Relaxed structures: P-3m1 CaZn2P2(0001) on P-3m1 SrZn2P2(0001)

1 cell of CaZn2P2(0001) on 1 of SrZn2P2(0001), with [1-210] along [11-20]; the film is strained by +1.6% and +1.6% in the plane and −0.8% along its normal. The learned potential PET-MAD placed the film on the substrate, for up to three pairs of terminations. DFT then relaxed up to 6 Å on each side of the interface, with the rest of the substrate held and the rest of the film rigid, and the same atoms of each slab alone.

The interface (4 Ca, 16 P, 4 Sr and 16 Zn atoms), relaxed in r2SCAN+rVV10:
40
Lattice="4.0681 0 0 -2.034 3.523 0 0 0 67.2" pbc="T T F"
Zn 2.032 1.176 7.158
P -0.003 2.349 7.505
Sr 4.066 0.001 9.571
P 2.033 1.174 11.507
Zn 0 2.349 12.17
Zn 2.034 1.174 14.013
P 0 2.349 14.68
Sr 0 0 16.631
P 2.034 1.174 18.583
Zn 0 2.349 19.25
Zn 2.034 1.174 21.093
P 0 2.349 21.759
Sr 0 0 23.711
P 2.034 1.174 25.662
Zn 0 2.349 26.329
Zn 2.034 1.174 28.172
P -0.002 2.347 28.842
Sr 2.03 3.523 30.778
P 2.031 1.171 32.716
Zn -0.002 2.346 33.399
Zn 2.031 1.173 35.2
P -0.004 2.345 35.89
Ca 2.031 3.519 37.645
P 2.03 1.172 39.408
Zn -0.006 2.347 40.088
Zn 2.028 1.173 41.9
P -0.006 2.347 42.588
Ca 2.028 3.521 44.363
P 2.028 1.173 46.137
Zn -0.006 2.347 46.825
Zn 2.028 1.173 48.637
P -0.006 2.347 49.325
Ca 2.028 3.521 51.099
P 2.028 1.173 52.874
Zn -0.006 2.347 53.562
Zn 2.028 1.173 55.373
P -0.005 2.346 56.053
Ca 2.028 3.521 57.808
P 2.026 1.169 59.704
Zn -0.008 2.345 60.042

The strained slab of P-3m1 CaZn2P2(0001) alone (4 Ca, 8 P and 8 Zn atoms), relaxed in r2SCAN+rVV10:
20
Lattice="4.0681 0 0 -2.034 3.523 0 0 0 38.4" pbc="T T F"
Zn 2.022 1.174 6.889
P -0.014 2.347 7.225
Ca 2.025 3.521 9.12
P 2.027 1.172 10.874
Zn -0.006 2.347 11.558
Zn 2.028 1.173 13.37
P -0.006 2.347 14.058
Ca 2.028 3.521 15.832
P 2.028 1.173 17.607
Zn -0.006 2.347 18.294
Zn 2.028 1.173 20.106
P -0.006 2.347 20.794
Ca 2.028 3.521 22.569
P 2.028 1.173 24.343
Zn -0.006 2.347 25.031
Zn 2.028 1.173 26.843
P -0.005 2.346 27.523
Ca 2.028 3.521 29.278
P 2.026 1.169 31.173
Zn -0.008 2.345 31.511
